Relaxed structures from a DFT study of the gas-phase protolysis MoO2Br2 + HN(CH3)2 → MoO2(N(CH3)2)Br + HBr

They can include metastable forms and fragments. Learned potentials proposed many of the starting structures.

The reactants' complex (2 Br, 2 C, 7 H, 1 Mo, 1 N and 2 O atoms, singlet), relaxed in ωB97X-D3(BJ):
15
pbc="F F F"
Mo -1.377 1.078 0.451
Br -3.249 2.627 0.519
Br -2.632 -0.294 -1.221
O -0.095 2.1 0.133
O -1.277 0.534 2.021
C 1.122 -0.747 0.999
H 1.645 0.204 1.169
H 0.607 -1.035 1.923
H 1.855 -1.52 0.718
N 0.132 -0.556 -0.081
H -0.427 -1.4 -0.177
C 0.8 -0.301 -1.374
H 1.484 -1.127 -1.625
H 1.368 0.635 -1.295
H 0.043 -0.199 -2.161
